Relaxed structures: P-6m2 WC(10-10) on R-3m BaGeF6(11-20)

11 cells of WC(10-10) on 3 of BaGeF6(11-20), with [2-42-3] along [1-102]; the film is strained by +1.0% and −2.8% in the plane and +0.5% along its normal. The learned potential PET-MAD placed the film on the substrate, for up to three pairs of terminations. DFT then relaxed up to 6 Å on each side of the interface, with the rest of the substrate held and the rest of the film rigid, and the same atoms of each slab alone.

The interface (15 Ba, 55 C, 90 F, 15 Ge and 55 W atoms), relaxed in r2SCAN+rVV10:
230
Lattice="-1.3614 6.157 0 -14.4364 0 0 0 0 44.8" pbc="T T F"
F -13.831 2.369 7.206
F -9.018 2.369 7.206
F -4.206 2.369 7.206
F -11.594 3.779 7.204
F -6.782 3.779 7.204
F -1.97 3.779 7.204
F -11.883 1.449 8.417
F -7.071 1.449 8.417
F -2.259 1.449 8.417
Ge -12.71 3.074 8.39
Ge -7.898 3.074 8.39
Ge -3.086 3.074 8.39
F -13.535 4.699 8.42
F -8.723 4.699 8.42
F -3.91 4.699 8.42
Ba -15.796 6.154 8.556
Ba -10.984 6.154 8.556
Ba -6.171 6.154 8.556
F -13.818 2.46 9.701
F -9.006 2.46 9.701
F -4.194 2.46 9.701
F -11.599 3.693 9.698
F -6.787 3.693 9.698
F -1.975 3.693 9.698
F -10.88 0.586 10.905
F -6.068 0.586 10.905
F -1.256 0.586 10.905
F -14.541 5.569 10.906
F -9.729 5.569 10.906
F -4.917 5.569 10.906
Ba -10.306 3.077 12.096
Ba -5.493 3.077 12.096
Ba -0.681 3.077 12.096
F -12.759 1.641 12.151
F -7.947 1.641 12.151
F -3.135 1.641 12.151
F -12.661 4.512 12.153
F -7.849 4.512 12.153
F -3.037 4.512 12.153
Ge -13.391 6.155 12.166
Ge -8.579 6.155 12.166
Ge -3.767 6.155 12.166
F -10.871 0.587 13.407
F -6.059 0.587 13.407
F -1.247 0.587 13.407
F -14.551 5.57 13.407
F -9.739 5.57 13.407
F -4.926 5.57 13.407
F -13.87 2.491 14.534
F -9.058 2.491 14.534
F -4.246 2.491 14.534
F -11.552 3.666 14.534
F -6.74 3.666 14.534
F -1.928 3.666 14.534
Ba -9.624 0 15.788
Ba -4.812 0 15.788
Ba 0 0 15.788
F -11.976 1.429 15.788
F -7.163 1.429 15.788
F -2.351 1.429 15.788
Ge -12.711 3.079 15.788
Ge -7.899 3.079 15.788
Ge -3.087 3.079 15.788
F -13.447 4.728 15.788
F -8.634 4.728 15.788
F -3.822 4.728 15.788
F -13.87 2.491 17.042
F -9.058 2.491 17.042
F -4.246 2.491 17.042
F -11.552 3.666 17.042
F -6.74 3.666 17.042
F -1.928 3.666 17.042
F -10.871 0.587 18.17
F -6.059 0.587 18.17
F -1.247 0.587 18.17
F -14.551 5.57 18.17
F -9.739 5.57 18.17
F -4.926 5.57 18.17
F -12.757 1.639 19.415
F -7.95 1.639 19.434
F -3.138 1.641 19.418
F -12.663 4.512 19.419
F -7.85 4.51 19.413
F -3.033 4.513 19.424
Ge -13.39 6.154 19.413
Ge -8.577 6.153 19.415
Ge -3.767 6.155 19.416
Ba -10.303 3.074 19.454
Ba -5.491 3.075 19.454
Ba -0.68 3.078 19.451
F -10.871 0.57 20.671
F -6.062 0.578 20.676
F -1.253 0.579 20.677
F -14.544 5.573 20.674
F -9.72 5.569 20.682
F -4.916 5.568 20.68
F -13.815 2.458 21.795
F -4.194 2.465 21.849
F -11.593 3.696 21.81
F -6.796 3.696 21.808
F -9.034 2.474 21.879
F -1.954 3.674 21.878
Ba -4.802 0.001 23.04
Ba -1.364 6.143 23.041
Ba -9.614 0.001 23.055
F -11.894 1.44 23.106
F -7.068 1.456 23.134
Ge -12.711 3.07 23.093
Ge -7.874 3.089 23.133
F -13.524 4.701 23.114
F -8.692 4.718 23.147
F -2.277 1.436 23.159
Ge -3.09 3.066 23.158
F -3.893 4.7 23.161
F -13.866 2.386 24.263
F -4.233 2.369 24.336
F -11.574 3.731 24.292
F -6.692 3.778 24.277
F -8.964 2.423 24.371
F -1.974 3.738 24.372
C -4.633 0.095 26.792
C -8.697 0.648 26.817
C -12.746 1.221 26.84
C -2.372 1.781 26.845
C -4.187 4.018 26.849
C -8.255 4.572 26.843
C -12.312 5.138 26.836
C -1.928 5.707 26.803
C -6.442 2.335 26.852
C -10.504 2.896 26.871
C -14.556 3.46 26.864
W -6.661 0.377 27.457
W -10.723 0.937 27.469
W -0.349 1.497 27.468
W -4.408 2.057 27.456
W -8.467 2.617 27.462
W -12.532 3.177 27.473
W -2.158 3.738 27.456
W -6.216 4.297 27.461
W -10.277 4.856 27.471
W -14.34 5.418 27.464
W -3.964 5.976 27.455
C -11.851 0.098 29.184
C -1.475 0.658 29.177
C -5.534 1.217 29.174
C -9.594 1.777 29.181
C -13.658 2.337 29.182
C -3.282 2.897 29.172
C -7.343 3.456 29.175
C -11.405 4.017 29.184
C -1.032 4.577 29.177
C -5.09 5.136 29.174
C -9.149 5.696 29.181
W -13.881 0.378 30.02
W -3.505 0.937 30.016
W -7.564 1.497 30.018
W -11.627 2.057 30.022
W -1.253 2.618 30.018
W -5.312 3.177 30.015
W -9.372 3.736 30.02
W -13.436 4.298 30.021
W -3.06 4.857 30.016
W -7.119 5.416 30.017
W -11.18 5.976 30.021
C -4.631 0.097 31.7
C -8.692 0.657 31.7
C -12.753 1.217 31.7
C -2.378 1.777 31.7
C -6.439 2.336 31.7
C -10.5 2.896 31.7
C -14.561 3.456 31.7
C -4.185 4.016 31.7
C -8.246 4.575 31.7
C -12.307 5.135 31.7
C -1.932 5.695 31.7
W -6.663 0.38 32.55
W -10.724 0.939 32.55
W -0.348 1.499 32.55
W -4.409 2.059 32.55
W -8.47 2.618 32.55
W -12.531 3.178 32.55
W -2.156 3.738 32.55
W -6.217 4.298 32.55
W -10.278 4.857 32.55
W -14.338 5.417 32.55
W -3.963 5.977 32.55
C -11.855 0.098 34.227
C -1.479 0.658 34.227
C -5.54 1.218 34.227
C -9.601 1.778 34.227
C -13.662 2.337 34.227
C -3.287 2.897 34.227
C -7.348 3.457 34.227
C -11.409 4.017 34.227
C -1.033 4.576 34.227
C -5.094 5.136 34.227
C -9.155 5.696 34.227
W -13.882 0.38 35.092
W -3.506 0.94 35.092
W -7.567 1.499 35.092
W -11.628 2.059 35.092
W -1.253 2.619 35.092
W -5.314 3.178 35.092
W -9.375 3.738 35.092
W -13.436 4.298 35.092
W -3.06 4.858 35.092
W -7.121 5.417 35.092
W -11.182 5.977 35.092
C -4.636 0.1 36.795
C -8.697 0.659 36.795
C -12.758 1.219 36.795
C -2.382 1.779 36.795
C -6.443 2.338 36.795
C -10.504 2.898 36.795
C -14.565 3.458 36.795
C -4.19 4.018 36.795
C -8.251 4.577 36.795
C -12.312 5.137 36.795
C -1.936 5.697 36.795
W -6.664 0.381 37.541
W -10.725 0.941 37.541
W -0.349 1.5 37.541
W -4.41 2.06 37.541
W -8.471 2.62 37.541
W -12.532 3.179 37.541
W -2.157 3.739 37.541
W -6.218 4.299 37.541
W -10.279 4.859 37.541
W -14.34 5.418 37.541
W -3.964 5.978 37.541

The strained slab of P-6m2 WC(10-10) alone (55 C and 55 W atoms), relaxed in r2SCAN+rVV10:
110
Lattice="-1.3614 6.157 0 -14.4364 0 0 0 0 24" pbc="T T F"
C -4.635 0.097 6.64
C -8.696 0.656 6.64
C -12.757 1.216 6.64
C -2.381 1.776 6.64
C -6.442 2.336 6.64
C -10.503 2.895 6.64
C -14.564 3.455 6.64
C -4.189 4.015 6.64
C -8.249 4.574 6.64
C -12.31 5.134 6.64
C -1.935 5.694 6.64
W -6.665 0.377 7.266
W -10.726 0.936 7.266
W -0.35 1.496 7.266
W -4.411 2.056 7.266
W -8.472 2.616 7.266
W -12.533 3.175 7.266
W -2.158 3.735 7.266
W -6.219 4.295 7.266
W -10.28 4.854 7.266
W -14.341 5.414 7.266
W -3.965 5.974 7.266
C -11.853 0.096 8.982
C -1.477 0.656 8.982
C -5.538 1.216 8.982
C -9.599 1.776 8.982
C -13.66 2.335 8.982
C -3.285 2.895 8.982
C -7.346 3.455 8.982
C -11.407 4.015 8.982
C -1.031 4.574 8.982
C -5.092 5.134 8.982
C -9.153 5.694 8.982
W -13.883 0.376 9.82
W -3.508 0.936 9.82
W -7.569 1.496 9.82
W -11.63 2.056 9.82
W -1.254 2.615 9.82
W -5.315 3.175 9.82
W -9.376 3.735 9.82
W -13.437 4.295 9.82
W -3.062 4.854 9.82
W -7.123 5.414 9.82
W -11.184 5.974 9.82
C -4.634 0.096 11.502
C -8.695 0.655 11.502
C -12.756 1.215 11.502
C -2.381 1.775 11.502
C -6.442 2.335 11.502
C -10.503 2.894 11.502
C -14.564 3.454 11.502
C -4.188 4.014 11.502
C -8.249 4.574 11.502
C -12.31 5.133 11.502
C -1.935 5.693 11.502
W -6.665 0.378 12.352
W -10.726 0.938 12.352
W -0.351 1.497 12.352
W -4.412 2.057 12.352
W -8.473 2.617 12.352
W -12.534 3.176 12.352
W -2.158 3.736 12.352
W -6.219 4.296 12.352
W -10.28 4.856 12.352
W -14.341 5.415 12.352
W -3.966 5.975 12.352
C -11.857 0.097 14.029
C -1.482 0.657 14.029
C -5.543 1.216 14.029
C -9.604 1.776 14.029
C -13.665 2.336 14.029
C -3.289 2.896 14.029
C -7.35 3.455 14.029
C -11.412 4.015 14.029
C -1.036 4.575 14.029
C -5.097 5.135 14.029
C -9.158 5.694 14.029
W -13.885 0.378 14.894
W -3.509 0.938 14.894
W -7.57 1.498 14.894
W -11.631 2.057 14.894
W -1.256 2.617 14.894
W -5.317 3.177 14.894
W -9.378 3.737 14.894
W -13.439 4.296 14.894
W -3.063 4.856 14.894
W -7.124 5.416 14.894
W -11.185 5.976 14.894
C -4.638 0.098 16.597
C -8.7 0.658 16.597
C -12.76 1.217 16.597
C -2.385 1.777 16.597
C -6.446 2.337 16.597
C -10.507 2.897 16.597
C -14.568 3.456 16.597
C -4.192 4.016 16.597
C -8.253 4.576 16.597
C -12.314 5.136 16.597
C -1.939 5.695 16.597
W -6.667 0.379 17.343
W -10.728 0.939 17.343
W -0.352 1.499 17.343
W -4.413 2.058 17.343
W -8.474 2.618 17.343
W -12.535 3.178 17.343
W -2.16 3.738 17.343
W -6.221 4.297 17.343
W -10.282 4.857 17.343
W -14.343 5.417 17.343
W -3.967 5.976 17.343
